Relaxed structures from a DFT study of N on O's site in amorphous In-Ga oxide (In:Ga = 1:5)

They can include metastable forms and reference structures, such as a clean host or a free molecule. Learned potentials proposed many of the starting structures, and made any amorphous part.

A periodic cell (Ga60In12NO107, charge +1), relaxed in r2SCAN:
180
Lattice="12.9607 0 0 0 12.9607 0 0 0 12.9607" pbc="T T T"
O 4.909 11.807 0.128
O 0.025 2.299 0.228
Ga 5.462 0.955 0.316
O 3.269 5.122 0.272
Ga 12.018 3.899 0.449
O 10.57 9.867 0.493
Ga 4.549 6.368 0.788
O 7.818 10.721 0.907
Ga 3.09 12.315 0.878
O 0.578 5.001 1.026
O 10.807 6.745 0.959
Ga 8.567 12.64 0.996
O 5.25 2.914 1.051
O 7.918 7.366 1.119
O 3.444 7.809 1.13
Ga 11.46 11.789 1.05
Ga 9.429 2.942 1.223
O 8.022 4.145 1.251
O 1.018 7.976 1.34
O 5.564 9.348 1.327
O 2.588 2.833 1.41
In 12.048 8.577 1.359
O 2.579 10.614 1.634
Ga 6.108 11.183 1.56
O 6.838 0.005 1.799
O 4.283 0.565 1.757
Ga 0.452 1.468 1.828
O 1.605 0.02 1.906
O 8.872 1.396 1.911
O 12.608 10.6 1.913
O 10.811 4.014 2.027
O 5.847 5.711 2.01
Ga 6.374 3.925 2.122
O 11.892 0.436 2.152
Ga 1.662 4.198 2.238
Ga 3.999 9.555 2.232
O 9.879 11.766 2.206
In 9.27 9.721 2.28
Ga 10.338 5.837 2.469
Ga 3.793 2.129 2.602
Ga 1.107 11.337 2.669
Ga 2.017 7.379 2.796
Ga 7.26 7.138 2.852
O 4.955 11.102 3.044
O 0.509 2.939 3.063
O 2.608 5.572 3.069
O 10.899 8.493 3.147
Ga 7.462 1.08 3.261
O 7.685 8.969 3.374
O 8.76 6.102 3.51
O 6.866 2.864 3.582
O 3.289 8.588 3.611
O 11.667 5.791 3.739
In 10.71 0.044 3.804
O 4.362 3.463 3.827
O 3.304 1.061 4.127
In 11.854 3.667 4.237
O 5.928 7.146 4.248
O 0.838 7.514 4.212
Ga 4.534 12.521 4.164
O 8.81 0.649 4.404
Ga 11.824 7.526 4.526
O 0.807 11.36 4.477
O 6.168 0.353 4.648
Ga 3.566 5.072 4.626
O 9.88 3.832 4.964
Ga 4.407 8.065 4.965
O 11.386 1.565 5.134
Ga 7.131 9.448 5.079
Ga 5.875 3.137 5.196
Ga 9.438 5.569 5.242
O 10.862 11.381 5.158
O 3.722 11.655 5.535
Ga 3.081 2.223 5.577
O 2.435 3.97 5.636
O 3.267 6.746 5.62
Ga 12.44 10.493 5.566
O 7.875 11.006 5.609
O 5.255 4.947 5.697
O 5.356 9.436 5.707
In 9.217 2.008 5.925
Ga 6.628 6.536 5.858
O 10.582 6.841 5.898
O 12.482 8.693 5.907
Ga 1.408 7.608 6.018
O 7.829 7.999 6
O 12.734 3.66 6.177
In 1.876 12.258 6.185
Ga 7.043 12.597 6.155
O 4.738 2.246 6.424
O 7.306 2.773 6.444
O 7.971 5.431 6.416
Ga 9.581 11.486 6.554
O 2.006 1.298 6.707
Ga 12.012 2.122 6.823
O 0.51 6.235 6.819
O 8.629 0.119 6.964
Ga 1.235 4.548 7.018
O 0.326 11.139 7.071
O 5.555 7.035 7.285
O 9.769 9.705 7.258
In 4.448 10.661 7.281
Ga 4.51 5.545 7.449
O 2.3 8.58 7.405
O 10.367 2.406 7.628
Ga 8.696 8.293 7.561
O 5.891 12.219 7.597
Ga 7.492 4.139 7.662
In 11.659 6.995 7.697
O 12.841 0.992 7.971
O 10.84 11.777 8.012
O 2.918 5.106 8.135
O 2.728 11.558 8.081
Ga 4.998 2.526 8.238
O 5.723 4.279 8.331
Ga 1.571 1.704 8.528
Ga 1.286 10.516 8.543
O 0.977 3.547 8.624
O 9.625 7.053 8.556
O 7.454 9.045 8.735
Ga 10.813 10.102 8.746
O 12.029 8.787 8.79
Ga 5.955 7.905 8.921
N 1.851 8.723 8.858
O 4.766 9.389 8.896
O 3.368 2.368 9.047
O 8.777 4.241 8.975
Ga 12.067 12.682 8.986
O 6.174 1.668 9.372
Ga 9.985 2.769 9.375
Ga 6.155 12.762 9.354
O 12.411 6.066 9.456
Ga 2.799 4.078 9.703
Ga 8.718 5.972 9.723
O 6.955 6.451 9.733
O 4.488 6.933 9.802
O 0.169 11.363 9.823
Ga 3.452 8.481 9.882
O 7.718 11.975 10.016
O 1.519 0.856 10.143
Ga 12.774 4.375 10.116
O 10.883 0.4 10.2
O 11.593 2.985 10.204
O 8.725 1.819 10.332
In 0.238 7.933 10.32
Ga 7.849 10.053 10.258
O 9.87 10.423 10.318
O 4.589 12.325 10.312
Ga 9.131 0.002 10.735
Ga 5.535 5.547 10.693
Ga 3.131 0.517 10.867
Ga 7.069 2.439 10.94
O 4.216 4.229 10.94
O 1.496 4.283 11.022
O 6.225 9.934 11.236
O 6.847 4.213 11.364
O 9.286 5.818 11.465
O 8.461 8.675 11.495
O 3.482 9.368 11.549
Ga 4.649 10.842 11.481
O 11.458 7.996 11.586
Ga 0.734 11.408 11.632
O 1.712 7.12 11.651
Ga 10.159 9.291 11.76
In 11.607 1.353 11.891
O 12.179 5.075 11.928
O 0.762 9.592 11.928
O 3.963 1.608 12.124
Ga 10.903 6.343 12.116
O 2.427 12.13 12.075
O 6.881 1.127 12.188
O 5.801 6.613 12.347
Ga 1.521 5.479 12.444
O 12.396 12.368 12.514
O 9.647 12.793 12.503
O 10.443 2.925 12.689
Ga 3.847 3.386 12.723
In 7.684 5.617 12.802
Ga 2.128 8.59 12.798
In 6.865 8.723 12.829

A periodic cell (Ga60In12NO107, charge +1), relaxed in HSE06:
180
Lattice="12.9607 0 0 0 12.9607 0 0 0 12.9607" pbc="T T T"
O 4.9 11.809 0.127
O 12.936 2.272 0.238
Ga 5.45 0.976 0.301
O 3.26 5.121 0.266
Ga 11.997 3.889 0.427
O 10.592 9.854 0.518
Ga 4.541 6.366 0.785
O 7.832 10.741 0.94
Ga 3.087 12.323 0.888
O 5.235 2.923 1.031
O 0.569 4.982 0.994
O 10.82 6.77 0.961
Ga 8.58 12.644 1.005
O 7.891 7.336 1.114
O 3.456 7.828 1.091
Ga 11.497 11.773 1.101
Ga 9.408 2.955 1.224
O 7.989 4.139 1.241
O 5.576 9.369 1.325
O 2.576 2.837 1.414
O 1.026 7.971 1.353
In 12.064 8.576 1.394
Ga 6.111 11.206 1.554
O 4.28 0.581 1.737
O 2.589 10.636 1.661
O 6.843 0.023 1.79
Ga 0.442 1.47 1.838
O 1.605 0.031 1.922
O 8.878 1.402 1.913
O 12.636 10.587 1.949
O 10.794 4.036 1.996
O 5.814 5.707 2.021
Ga 6.344 3.929 2.117
O 11.912 0.412 2.196
Ga 1.644 4.202 2.221
Ga 4.006 9.562 2.215
O 9.898 11.769 2.211
In 9.284 9.737 2.291
Ga 10.361 5.846 2.462
Ga 3.781 2.129 2.598
Ga 1.126 11.351 2.695
Ga 2.01 7.382 2.813
Ga 7.284 7.134 2.857
O 4.957 11.117 3.032
O 0.486 2.955 3.053
O 2.578 5.57 3.07
O 10.906 8.497 3.158
Ga 7.465 1.084 3.256
O 7.721 8.958 3.381
O 8.784 6.105 3.503
O 6.84 2.856 3.567
O 3.316 8.568 3.582
O 11.679 5.792 3.739
In 10.71 0.048 3.826
O 4.351 3.469 3.812
O 3.333 1.06 4.127
O 0.842 7.528 4.229
Ga 4.554 12.517 4.174
In 11.864 3.679 4.253
O 5.959 7.149 4.252
O 8.819 0.67 4.395
Ga 11.826 7.53 4.538
O 0.832 11.361 4.498
O 6.192 0.332 4.649
Ga 3.551 5.063 4.617
Ga 4.419 8.053 4.945
O 9.899 3.837 4.962
O 11.381 1.57 5.138
Ga 7.146 9.441 5.079
Ga 5.875 3.147 5.186
Ga 9.447 5.57 5.232
O 10.88 11.391 5.172
O 3.743 11.653 5.54
Ga 3.089 2.212 5.579
O 2.445 3.958 5.646
O 3.269 6.748 5.6
Ga 12.458 10.503 5.58
O 7.891 10.995 5.611
O 5.248 4.947 5.679
O 5.364 9.423 5.693
In 9.222 2.015 5.917
Ga 6.636 6.547 5.867
O 10.6 6.826 5.901
O 12.481 8.704 5.904
Ga 1.399 7.601 6.035
O 7.83 8.006 6.026
O 12.748 3.643 6.171
In 1.904 12.24 6.197
Ga 7.063 12.583 6.154
O 4.751 2.242 6.407
O 7.317 2.784 6.421
O 7.972 5.427 6.39
Ga 9.599 11.483 6.565
O 2.018 1.276 6.701
Ga 12.007 2.121 6.825
O 0.493 6.224 6.812
O 8.648 0.114 6.946
Ga 1.235 4.548 7.017
O 0.35 11.143 7.079
O 5.555 7.016 7.289
O 9.756 9.716 7.288
In 4.476 10.656 7.271
Ga 4.511 5.524 7.422
O 2.269 8.55 7.435
O 10.361 2.414 7.617
Ga 7.496 4.144 7.642
Ga 8.691 8.302 7.587
O 5.913 12.202 7.598
In 11.649 6.985 7.706
O 12.841 1.004 7.978
O 10.866 11.767 8.02
O 2.92 5.129 8.127
O 2.753 11.525 8.068
Ga 5.002 2.525 8.222
O 5.728 4.269 8.299
Ga 1.582 1.714 8.515
O 9.613 7.038 8.55
O 0.979 3.552 8.616
Ga 1.297 10.523 8.555
O 12.018 8.772 8.789
O 7.454 9.026 8.772
Ga 10.818 10.099 8.761
Ga 5.948 7.892 8.923
N 1.844 8.722 8.855
O 4.77 9.379 8.871
O 3.366 2.411 9.004
O 8.771 4.246 8.961
Ga 12.076 12.692 8.998
O 6.158 1.655 9.36
Ga 9.979 2.78 9.363
O 12.416 6.064 9.446
Ga 6.147 12.752 9.356
Ga 2.792 4.094 9.687
Ga 8.707 5.966 9.725
O 6.945 6.439 9.731
O 4.49 6.954 9.825
O 0.185 11.373 9.834
Ga 3.452 8.496 9.868
O 7.71 11.967 10.022
O 1.559 0.843 10.107
Ga 12.758 4.372 10.115
O 10.88 0.392 10.21
O 11.574 2.991 10.2
O 8.71 1.821 10.299
In 0.234 7.924 10.308
Ga 7.85 10.048 10.282
O 9.871 10.409 10.326
O 4.589 12.312 10.322
Ga 9.112 0.015 10.721
Ga 5.523 5.555 10.699
Ga 3.13 0.494 10.883
Ga 7.059 2.441 10.918
O 4.201 4.245 10.935
O 1.485 4.295 11.005
O 6.839 4.211 11.347
O 6.226 9.921 11.256
O 9.269 5.842 11.471
O 8.465 8.707 11.541
O 3.464 9.388 11.527
Ga 4.658 10.833 11.492
O 11.447 7.995 11.558
O 1.685 7.117 11.651
Ga 0.722 11.4 11.651
Ga 10.171 9.3 11.779
In 11.54 1.318 11.93
O 12.142 5.068 11.919
O 0.76 9.589 11.941
O 3.951 1.616 12.113
Ga 10.893 6.357 12.12
O 2.401 12.145 12.098
O 6.856 1.14 12.165
Ga 1.522 5.474 12.432
O 5.801 6.596 12.354
O 12.37 12.345 12.534
O 9.617 12.83 12.488
O 10.415 2.915 12.689
Ga 3.84 3.391 12.712
In 7.671 5.6 12.792
Ga 2.124 8.577 12.787
In 6.863 8.713 12.845

A periodic cell (Ga60In12NO107, net moment 1 μB), relaxed in r2SCAN:
180
Lattice="12.9607 0 0 0 12.9607 0 0 0 12.9607" pbc="T T T"
O 4.931 11.818 0.141
O 12.892 2.272 0.231
Ga 5.472 0.944 0.334
O 3.27 4.981 0.254
Ga 11.952 3.88 0.435
O 10.594 9.861 0.509
Ga 4.504 6.3 0.761
O 7.864 10.78 0.91
Ga 3.111 12.264 0.902
O 5.195 2.874 0.976
O 0.541 4.957 1.012
O 10.808 6.774 0.983
Ga 8.602 12.645 0.992
O 7.884 7.321 1.117
O 3.453 7.755 1.126
Ga 11.563 11.813 1.145
Ga 9.352 2.947 1.24
O 7.877 4.035 1.322
O 5.582 9.364 1.297
O 1.021 7.952 1.356
In 12.068 8.578 1.372
O 2.343 2.676 1.538
Ga 6.151 11.18 1.56
O 2.641 10.57 1.697
O 6.854 0.035 1.802
O 4.285 0.545 1.771
Ga 0.571 1.519 1.819
O 5.816 5.664 1.907
O 1.631 12.928 1.906
O 8.955 1.358 1.959
O 10.741 4.037 1.998
O 12.651 10.571 1.975
O 12.005 0.44 2.21
Ga 6.17 3.875 2.249
O 9.948 11.798 2.205
Ga 1.567 4.18 2.293
Ga 4.074 9.506 2.308
In 9.304 9.771 2.281
Ga 3.747 2.128 2.547
Ga 10.324 5.841 2.467
Ga 1.163 11.309 2.707
Ga 2.039 7.351 2.783
Ga 7.291 7.183 2.874
O 2.575 5.543 3.03
O 0.391 2.967 3.113
O 10.896 8.518 3.15
O 5.016 11.094 3.063
Ga 7.518 1.05 3.287
O 7.723 9.028 3.346
O 4.506 3.569 3.52
O 8.788 6.127 3.523
O 6.918 2.809 3.636
O 3.332 8.481 3.607
O 11.65 5.787 3.735
In 10.759 0.115 3.816
O 3.387 1.135 4.127
O 0.785 7.503 4.136
Ga 4.582 12.554 4.141
O 5.988 7.176 4.182
In 11.805 3.691 4.277
O 8.861 0.646 4.449
Ga 3.689 5.02 4.483
Ga 11.793 7.525 4.496
O 0.811 11.393 4.502
O 6.223 0.336 4.666
O 9.851 3.839 5.004
Ga 7.104 9.426 5.048
O 11.407 1.609 5.205
O 10.859 11.426 5.162
Ga 6.02 3.074 5.263
Ga 9.429 5.588 5.26
Ga 4.047 8.244 5.306
O 3.757 11.749 5.532
Ga 3.1 2.186 5.626
O 2.524 3.938 5.556
O 5.399 4.844 5.599
O 3.457 6.492 5.631
Ga 12.425 10.555 5.568
O 7.881 10.978 5.619
O 5.373 9.452 5.715
Ga 6.623 6.562 5.77
O 10.62 6.834 5.913
Ga 1.283 7.867 5.9
O 12.466 8.748 5.855
In 9.245 1.985 5.992
O 7.86 8.009 5.98
O 12.758 3.773 6.197
In 1.893 12.212 6.209
Ga 7.038 12.545 6.188
O 4.787 2.219 6.405
O 7.977 5.484 6.437
O 2.653 8.963 6.381
O 7.37 2.768 6.56
Ga 9.576 11.472 6.56
O 1.989 1.268 6.702
O 0.625 6.41 6.838
Ga 12.056 2.22 6.87
O 8.619 0.093 7.003
Ga 1.307 4.66 6.957
O 0.322 11.118 7.101
Ga 4.432 5.572 7.194
O 5.56 7.026 7.231
In 4.393 10.624 7.244
O 9.78 9.698 7.267
Ga 8.694 8.287 7.555
O 5.864 12.182 7.603
O 10.397 2.472 7.655
Ga 7.481 4.224 7.692
In 11.685 6.987 7.714
O 12.836 1.026 7.992
O 10.856 11.767 8.018
O 2.913 5.145 8.07
O 2.716 11.543 8.107
Ga 5.017 2.57 8.227
O 5.689 4.327 8.283
Ga 1.578 1.72 8.519
O 0.983 3.581 8.581
O 9.638 7.074 8.585
Ga 1.283 10.487 8.567
O 7.438 9.033 8.725
O 12.061 8.783 8.784
Ga 10.829 10.088 8.753
Ga 5.929 7.89 8.856
O 4.729 9.366 8.878
O 3.358 2.415 8.967
O 8.769 4.28 9.018
Ga 12.075 12.69 8.994
Ga 6.12 12.743 9.344
O 6.129 1.653 9.379
Ga 9.97 2.809 9.395
N 1.772 8.841 9.361
O 12.426 6.058 9.455
Ga 2.745 4.107 9.616
O 6.955 6.447 9.68
Ga 8.724 6.011 9.769
O 4.489 6.95 9.808
O 0.171 11.369 9.85
Ga 3.499 8.488 9.982
O 7.69 11.956 10.007
O 1.544 0.857 10.122
Ga 12.752 4.366 10.123
O 10.871 0.392 10.195
O 11.578 2.98 10.223
O 8.698 1.809 10.281
Ga 7.828 10.035 10.252
O 9.859 10.413 10.315
O 4.576 12.292 10.326
In 0.176 7.901 10.436
Ga 5.546 5.552 10.607
Ga 9.11 12.953 10.687
O 4.203 4.257 10.818
Ga 3.116 0.466 10.875
Ga 7.056 2.411 10.923
O 1.481 4.28 10.995
O 6.208 9.905 11.233
O 6.767 4.171 11.373
O 9.184 5.819 11.541
O 8.437 8.684 11.508
Ga 4.663 10.838 11.522
O 11.369 7.968 11.57
O 1.695 7.074 11.733
O 3.515 9.361 11.653
Ga 0.715 11.381 11.667
Ga 10.127 9.312 11.789
In 11.49 1.309 11.949
O 12.105 5.069 11.924
O 3.96 1.592 12.088
O 0.722 9.586 12.063
O 2.421 12.102 12.097
O 6.87 1.107 12.174
Ga 10.821 6.327 12.159
O 5.759 6.59 12.305
Ga 4 3.397 12.509
Ga 1.527 5.412 12.465
O 12.373 12.346 12.537
O 9.62 12.863 12.462
O 10.346 2.933 12.683
Ga 2.132 8.562 12.846
In 6.799 8.612 12.787
In 7.566 5.515 12.899

A periodic cell (Ga60In12NO107, net moment 1 μB), relaxed in HSE06:
180
Lattice="12.9607 0 0 0 12.9607 0 0 0 12.9607" pbc="T T T"
O 4.923 11.822 0.143
O 12.858 2.253 0.238
O 3.268 4.965 0.228
Ga 5.465 0.962 0.325
Ga 11.934 3.869 0.409
O 10.602 9.845 0.53
Ga 4.487 6.288 0.76
O 5.192 2.875 0.942
Ga 3.102 12.272 0.908
O 0.536 4.941 0.975
O 10.821 6.799 0.985
O 7.877 10.819 0.959
Ga 8.607 12.657 1.005
O 7.853 7.297 1.116
O 3.454 7.757 1.099
Ga 9.338 2.953 1.231
Ga 11.592 11.826 1.184
O 7.854 4.022 1.318
O 5.59 9.386 1.293
O 1.023 7.962 1.364
In 12.078 8.588 1.399
O 2.303 2.665 1.572
Ga 6.151 11.206 1.556
O 4.269 0.561 1.743
O 2.649 10.59 1.722
O 6.843 0.067 1.797
Ga 0.564 1.529 1.829
O 5.781 5.636 1.89
O 1.625 12.936 1.916
O 8.951 1.366 1.957
O 10.724 4.058 1.953
O 12.668 10.575 1.994
Ga 6.137 3.864 2.238
O 9.972 11.812 2.215
O 12.019 0.437 2.251
Ga 1.537 4.188 2.284
Ga 4.082 9.521 2.301
In 9.325 9.802 2.292
Ga 3.719 2.114 2.549
Ga 10.355 5.843 2.458
Ga 1.174 11.322 2.725
Ga 2.038 7.357 2.784
Ga 7.353 7.201 2.89
O 2.547 5.543 3.022
O 0.353 2.991 3.106
O 5.019 11.11 3.056
O 10.909 8.529 3.16
Ga 7.518 1.058 3.286
O 7.772 9.033 3.362
O 4.474 3.568 3.481
O 8.83 6.136 3.52
O 6.88 2.798 3.631
O 3.354 8.468 3.583
O 11.664 5.783 3.734
In 10.764 0.12 3.839
O 3.414 1.122 4.135
O 0.786 7.509 4.136
O 6.043 7.167 4.168
Ga 4.603 12.546 4.164
In 11.815 3.702 4.306
O 8.872 0.672 4.439
Ga 3.68 5.004 4.46
Ga 11.795 7.526 4.498
O 0.831 11.397 4.518
O 6.247 0.31 4.676
O 9.867 3.842 5.004
Ga 7.119 9.415 5.058
O 11.406 1.612 5.218
O 10.874 11.435 5.176
Ga 6.04 3.076 5.276
Ga 9.443 5.589 5.255
Ga 4.033 8.244 5.295
O 3.773 11.738 5.544
Ga 3.113 2.176 5.631
O 2.535 3.926 5.557
O 5.399 4.829 5.574
O 3.487 6.48 5.601
Ga 12.441 10.566 5.577
O 7.893 10.963 5.634
O 5.377 9.432 5.705
Ga 6.63 6.563 5.768
O 12.469 8.759 5.844
O 10.644 6.819 5.917
Ga 1.265 7.87 5.899
In 9.256 1.987 5.991
O 7.861 8.009 6.008
O 12.769 3.763 6.202
In 1.915 12.199 6.218
Ga 7.056 12.529 6.197
O 4.803 2.21 6.397
O 7.98 5.474 6.411
O 2.648 8.945 6.36
O 7.391 2.771 6.556
Ga 9.592 11.465 6.572
O 2.002 1.248 6.699
O 0.618 6.409 6.831
Ga 12.053 2.22 6.88
O 8.64 0.086 6.987
Ga 1.312 4.664 6.953
O 0.343 11.12 7.105
Ga 4.436 5.554 7.159
O 5.567 7.001 7.23
In 4.416 10.617 7.24
O 9.773 9.701 7.294
Ga 8.689 8.293 7.582
O 5.884 12.163 7.612
O 10.393 2.477 7.652
Ga 7.489 4.231 7.682
In 11.682 6.984 7.722
O 12.837 1.032 8
O 10.876 11.753 8.029
O 2.918 5.16 8.051
O 2.735 11.514 8.099
Ga 5.022 2.569 8.218
O 5.697 4.315 8.249
Ga 1.588 1.727 8.508
O 0.991 3.586 8.569
O 9.63 7.06 8.586
Ga 1.287 10.502 8.58
Ga 5.923 7.875 8.85
O 12.057 8.774 8.783
O 7.436 9.014 8.76
Ga 10.829 10.082 8.771
O 3.357 2.446 8.93
O 4.728 9.351 8.854
O 8.765 4.285 9.015
Ga 12.073 12.7 9.005
O 6.117 1.642 9.374
Ga 9.966 2.816 9.39
O 12.433 6.063 9.446
N 1.762 8.848 9.376
Ga 6.115 12.735 9.353
Ga 2.737 4.12 9.59
O 6.948 6.433 9.675
Ga 8.716 6.007 9.779
O 4.493 6.967 9.822
O 0.179 11.384 9.861
Ga 3.502 8.501 9.976
O 7.685 11.951 10.02
O 1.576 0.851 10.094
Ga 12.739 4.373 10.122
O 10.863 0.389 10.206
O 11.57 2.988 10.209
O 8.688 1.816 10.265
Ga 7.824 10.031 10.277
O 9.854 10.39 10.324
O 4.574 12.279 10.334
In 0.164 7.897 10.436
Ga 5.541 5.564 10.61
Ga 9.091 0.009 10.691
O 4.198 4.272 10.791
Ga 3.117 0.452 10.885
Ga 7.046 2.41 10.911
O 1.472 4.296 10.97
O 6.199 9.893 11.249
O 6.746 4.165 11.376
O 11.347 7.963 11.542
Ga 4.665 10.835 11.537
O 9.159 5.837 11.557
O 8.425 8.716 11.558
O 3.498 9.376 11.64
O 1.668 7.071 11.735
Ga 0.704 11.377 11.683
Ga 10.125 9.312 11.81
O 12.063 5.064 11.913
In 11.458 1.287 11.968
O 3.957 1.603 12.066
O 0.717 9.586 12.071
O 2.401 12.114 12.112
O 6.85 1.106 12.151
Ga 10.804 6.338 12.168
O 5.753 6.584 12.307
Ga 1.536 5.402 12.449
Ga 4.029 3.404 12.469
O 9.598 12.88 12.46
O 12.356 12.337 12.553
O 10.329 2.91 12.675
Ga 2.122 8.551 12.836
In 6.769 8.582 12.79
In 7.542 5.498 12.908

A periodic cell (Ga60In12NO107, charge -1), relaxed in r2SCAN:
180
Lattice="12.9607 0 0 0 12.9607 0 0 0 12.9607" pbc="T T T"
O 4.933 11.786 0.136
O 12.903 2.265 0.234
Ga 5.472 0.927 0.321
O 3.271 4.98 0.255
Ga 11.962 3.873 0.437
O 10.624 9.875 0.494
Ga 4.517 6.294 0.752
O 10.859 6.792 0.943
O 7.899 10.787 0.917
Ga 3.12 12.242 0.908
O 5.194 2.864 0.982
O 0.55 4.94 1.022
Ga 8.623 12.639 0.987
O 7.911 7.293 1.104
O 3.517 7.787 1.067
Ga 11.596 11.825 1.167
Ga 9.371 2.953 1.25
O 7.881 4.022 1.307
In 12.149 8.614 1.29
O 5.649 9.347 1.314
O 1.071 7.901 1.395
O 2.363 2.673 1.536
Ga 6.175 11.173 1.554
O 2.656 10.568 1.733
O 6.867 0.035 1.791
O 4.294 0.532 1.762
Ga 0.59 1.515 1.821
O 5.814 5.655 1.912
O 1.643 12.922 1.92
O 8.969 1.357 1.953
O 10.755 4.056 1.994
O 12.655 10.584 2.035
O 12.018 0.455 2.225
Ga 6.182 3.873 2.238
O 9.973 11.799 2.21
Ga 1.586 4.174 2.296
Ga 4.094 9.465 2.253
In 9.363 9.758 2.272
Ga 3.769 2.119 2.542
Ga 10.398 5.891 2.452
Ga 1.185 11.311 2.747
Ga 2.03 7.333 2.848
Ga 7.336 7.177 2.867
O 2.59 5.532 3.046
O 0.415 2.958 3.121
O 10.961 8.481 3.105
O 5.034 11.078 3.053
Ga 7.53 1.046 3.277
O 7.784 9.014 3.34
O 4.522 3.556 3.535
O 8.843 6.134 3.503
O 6.936 2.809 3.625
O 3.393 8.425 3.56
O 11.725 5.789 3.715
In 10.776 0.107 3.826
O 3.403 1.128 4.118
Ga 4.591 12.535 4.131
O 6.033 7.166 4.173
O 0.832 7.523 4.22
In 11.828 3.699 4.276
O 8.876 0.652 4.44
Ga 3.707 5.014 4.499
Ga 11.856 7.532 4.495
O 0.825 11.407 4.542
O 6.229 0.337 4.653
O 9.875 3.845 4.997
Ga 7.138 9.428 5.03
O 11.416 1.606 5.206
Ga 6.022 3.074 5.246
Ga 9.452 5.597 5.245
O 10.871 11.426 5.176
Ga 4.081 8.243 5.263
O 3.779 11.766 5.546
Ga 3.11 2.172 5.62
O 2.538 3.929 5.558
O 5.415 4.845 5.601
O 3.493 6.497 5.643
Ga 12.441 10.572 5.621
O 7.89 10.996 5.587
O 5.41 9.444 5.692
Ga 6.643 6.571 5.777
O 10.658 6.83 5.886
O 12.479 8.762 5.893
In 9.255 1.992 5.981
Ga 1.311 7.906 6.01
O 7.885 8.013 5.976
O 12.777 3.758 6.195
Ga 7.026 12.543 6.183
O 2.711 9.029 6.276
In 1.913 12.188 6.262
O 4.799 2.214 6.398
O 7.997 5.476 6.416
O 7.378 2.769 6.541
Ga 9.569 11.492 6.556
O 2.006 1.26 6.708
O 0.624 6.395 6.832
Ga 12.069 2.209 6.871
O 8.607 0.105 6.994
Ga 1.319 4.659 6.957
Ga 4.452 5.587 7.204
In 4.386 10.582 7.234
O 0.322 11.129 7.163
O 5.597 7.024 7.253
O 9.728 9.734 7.283
O 10.407 2.472 7.647
Ga 8.674 8.298 7.572
O 5.865 12.161 7.6
Ga 7.493 4.222 7.675
In 11.682 6.987 7.714
O 12.849 1.025 8.001
O 10.848 11.794 8.023
O 2.933 5.133 8.065
O 2.727 11.508 8.131
Ga 5.027 2.57 8.219
O 5.707 4.323 8.278
Ga 1.593 1.723 8.519
O 9.611 7.046 8.548
O 0.993 3.582 8.579
Ga 1.322 10.384 8.606
O 7.426 9.032 8.748
O 11.945 8.766 8.799
Ga 10.794 10.117 8.756
Ga 5.907 7.898 8.898
O 4.718 9.369 8.894
O 3.37 2.421 8.961
O 8.771 4.264 9.009
Ga 12.13 12.653 8.995
N 1.721 8.681 9.155
Ga 6.115 12.73 9.339
O 6.137 1.642 9.366
Ga 9.981 2.796 9.389
O 12.374 6.038 9.457
Ga 2.761 4.11 9.618
O 6.961 6.449 9.701
Ga 8.727 5.997 9.759
O 4.484 6.956 9.827
Ga 3.376 8.473 9.893
O 0.186 11.335 9.884
O 7.691 11.955 10.001
O 1.555 0.858 10.119
Ga 12.759 4.362 10.113
O 10.908 0.376 10.188
O 11.584 2.973 10.225
O 8.716 1.785 10.27
Ga 7.83 10.04 10.267
O 9.847 10.457 10.338
O 4.583 12.281 10.336
In 0.226 7.931 10.367
Ga 5.545 5.554 10.608
Ga 9.146 12.919 10.664
O 4.217 4.245 10.826
Ga 3.115 0.441 10.883
Ga 7.073 2.395 10.909
O 1.493 4.275 10.991
O 6.222 9.896 11.25
O 6.792 4.159 11.355
O 9.225 5.813 11.521
O 11.415 7.986 11.546
O 8.464 8.68 11.507
Ga 4.647 10.796 11.504
O 3.483 9.352 11.612
O 1.673 7.067 11.749
Ga 0.715 11.344 11.699
Ga 10.155 9.313 11.776
In 11.499 1.302 11.946
O 12.137 5.055 11.925
O 3.957 1.583 12.087
Ga 10.87 6.339 12.119
O 2.416 12.094 12.11
O 6.868 1.101 12.165
O 5.789 6.567 12.306
O 0.678 9.594 12.255
Ga 3.991 3.387 12.517
Ga 1.513 5.409 12.465
O 9.629 12.873 12.451
O 12.387 12.353 12.557
O 10.359 2.929 12.689
Ga 2.155 8.543 12.837
In 6.815 8.579 12.775
In 7.603 5.496 12.873
